Relaxed surfaces of Pd14InTe (P4/mmm)

Miller indices refer to the conventional cell with roughly a = 5.8 Å, c = 7.7 Å. A slab's termination, or an adsorbate's site, needn't be the most stable one. Unless it was free, the lattice is the bulk crystal's, which may come from another functional.

A (101) slab (3 In, 42 Pd and 3 Te atoms), relaxed in r2SCAN with the first 16 atoms held:
48
Lattice="5.7201 0 0 0 9.5171 0 0 0 25.7852" pbc="T T F"
Pd 0 4.36 11.748
Pd 2.86 4.36 11.748
Pd 1.433 6.727 11.742
Pd 4.287 6.727 11.742
In 0 9.119 11.748
Pd 2.86 9.119 11.748
Pd 1.433 1.993 11.754
Pd 4.287 1.993 11.754
Pd 1.433 0.271 14.044
Pd 4.287 0.271 14.044
Pd 0 2.641 14.033
Pd 2.86 2.641 14.033
Pd 1.433 5.011 14.023
Pd 4.287 5.011 14.023
Pd 0 7.4 14.033
Te 2.86 7.4 14.033
In 0 3.015 7.083
Pd 2.86 3.026 7.138
Pd 1.427 0.607 7.184
Pd 4.293 0.607 7.184
Pd 1.422 5.383 7.216
Pd 4.298 5.383 7.216
Pd 0 7.732 7.24
Pd 2.86 7.735 7.21
Te 2.86 1.34 9.399
Pd 0 1.305 9.464
Pd 1.427 3.689 9.457
Pd 4.293 3.689 9.457
Pd 0 6.058 9.5
Pd 2.86 6.062 9.48
Pd 1.439 8.44 9.474
Pd 4.281 8.44 9.474
Pd 0 0.93 16.291
Pd 2.86 0.915 16.302
Pd 1.434 3.288 16.325
Pd 4.286 3.288 16.325
Pd 2.86 5.675 16.336
Pd 1.434 8.062 16.291
Pd 4.286 8.062 16.291
In 0 5.67 16.354
Pd 0 8.715 18.515
Pd 1.426 1.554 18.579
Pd 4.295 1.554 18.579
Te 2.86 3.887 18.585
Pd 0 3.956 18.631
Pd 1.433 6.357 18.608
Pd 4.287 6.357 18.608
Pd 2.86 8.724 18.552

A (001) slab (2 In, 28 Pd and 2 Te atoms), relaxed in r2SCAN with the first 16 atoms held:
32
Lattice="5.7201 0 0 0 5.7201 0 0 0 27.6377" pbc="T T F"
Pd 1.433 1.433 10.946
Pd 4.287 1.433 10.946
Pd 1.433 4.287 10.946
Pd 4.287 4.287 10.946
In 0 0 12.861
Pd 2.86 0 12.861
Pd 0 2.86 12.861
Te 2.86 2.86 12.861
Pd 1.433 1.433 14.776
Pd 4.287 1.433 14.776
Pd 1.433 4.287 14.776
Pd 4.287 4.287 14.776
Pd 0 0 16.665
Pd 2.86 0 16.665
Pd 0 2.86 16.665
Pd 2.86 2.86 16.665
Pd 1.42 1.42 7.244
Pd 4.3 1.42 7.244
Pd 1.42 4.3 7.244
Pd 4.3 4.3 7.244
Pd 2.86 2.86 9.039
Pd 0 0 9.095
Pd 2.86 0 9.073
Pd 0 2.86 9.073
Pd 1.432 1.432 18.562
Pd 4.288 1.432 18.562
Pd 1.432 4.288 18.562
Pd 4.288 4.288 18.562
In 0 0 20.426
Te 2.86 2.86 20.371
Pd 2.86 0 20.503
Pd 0 2.86 20.503

A (102) slab (4 In, 56 Pd and 4 Te atoms), relaxed in r2SCAN with the first 20 atoms held:
64
Lattice="5.7201 0 0 0 13.7381 0 0 0 26.9859" pbc="T T F"
Pd 1.433 1.686 11.895
Pd 4.287 1.686 11.895
Pd 1.433 8.57 11.918
Pd 4.287 8.57 11.918
Pd 0 3.935 12.7
Te 2.86 3.935 12.7
Pd 0 10.804 12.7
Pd 2.86 10.804 12.7
Pd 1.433 6.184 13.504
Pd 4.287 6.184 13.504
Pd 1.433 13.039 13.482
Pd 4.287 13.039 13.482
In 0 1.554 14.283
Pd 2.86 1.554 14.283
Pd 0 8.423 14.283
Pd 2.86 8.423 14.283
Pd 1.433 3.807 15.085
Pd 4.287 3.807 15.085
Pd 1.433 10.661 15.062
Pd 4.287 10.661 15.062
Pd 1.426 2.008 7.343
Pd 4.294 2.008 7.343
Pd 2.86 4.194 8.025
In 0 11.202 7.991
Pd 0 4.226 8.053
Pd 2.86 11.019 8.057
Pd 1.433 6.443 8.717
Pd 4.287 6.443 8.717
Pd 1.455 13.349 8.693
Pd 4.265 13.349 8.693
Pd 0 8.751 9.391
Te 2.86 8.696 9.536
Pd 0 1.79 9.606
Pd 2.86 1.797 9.595
Pd 1.434 4.06 10.362
Pd 4.287 4.06 10.362
Pd 1.421 10.954 10.351
Pd 4.299 10.954 10.351
In 0 6.343 11.081
Pd 2.86 6.316 11.103
Pd 0 13.169 11.111
Pd 2.86 13.185 11.118
Pd 2.86 6.047 15.87
Pd 0 6.054 15.87
Pd 0 12.896 15.863
Te 2.86 12.854 15.932
Pd 1.442 1.411 16.634
Pd 4.278 1.411 16.634
Pd 1.433 8.283 16.642
Pd 4.287 8.283 16.642
Pd 0 3.678 17.356
Pd 2.86 3.666 17.388
In 0 10.542 17.538
Pd 2.86 10.465 17.636
Pd 1.416 5.856 18.282
Pd 4.304 5.856 18.282
Pd 1.434 12.807 18.253
Pd 4.286 12.807 18.253
Te 2.86 7.98 18.899
Pd 0 1.292 18.965
Pd 2.86 1.289 19.004
Pd 0 8.181 18.954
Pd 1.413 3.481 19.648
Pd 4.307 3.481 19.648

A (110) slab (3 In, 42 Pd and 3 Te atoms), relaxed in r2SCAN with the first 16 atoms held:
48
Lattice="7.6063 0 0 0 8.0895 0 0 0 24.4555" pbc="T T F"
Pd 1.888 0 11.222
Pd 5.718 0 11.222
Pd 0 2.022 11.218
Pd 3.803 2.022 11.218
Pd 1.888 4.045 11.215
Pd 5.718 4.045 11.215
Pd 0 6.067 11.218
Pd 3.803 6.067 11.218
Pd 0 0 13.241
Te 3.803 0 13.241
Pd 1.888 2.019 13.241
Pd 5.718 2.019 13.241
Pd 0 4.045 13.241
In 3.803 4.045 13.241
Pd 1.888 6.071 13.241
Pd 5.718 6.071 13.241
Pd 1.856 0 7.248
Pd 5.75 0 7.248
Pd 3.803 1.978 7.162
Pd 1.844 4.045 7.206
Pd 5.763 4.045 7.206
Pd 3.803 6.111 7.162
Pd 0 1.993 7.283
Pd 0 6.096 7.283
Te 3.803 4.045 8.976
In 3.803 0 9.157
Pd 1.907 2.037 9.213
Pd 5.699 2.037 9.213
Pd 0 4.045 9.237
Pd 1.907 6.052 9.213
Pd 5.699 6.052 9.213
Pd 0 0 9.265
Pd 3.803 1.994 15.236
Pd 3.803 6.095 15.236
Pd 1.886 0 15.272
Pd 5.721 0 15.272
Pd 0 2.035 15.255
Pd 1.924 4.045 15.275
Pd 5.682 4.045 15.275
Pd 0 6.054 15.255
Pd 0 0 17.194
Pd 0 4.045 17.214
Pd 1.938 2.026 17.251
Pd 5.669 2.026 17.251
Te 3.803 4.045 17.298
Pd 1.938 6.063 17.251
Pd 5.669 6.063 17.251
In 3.803 0 17.352
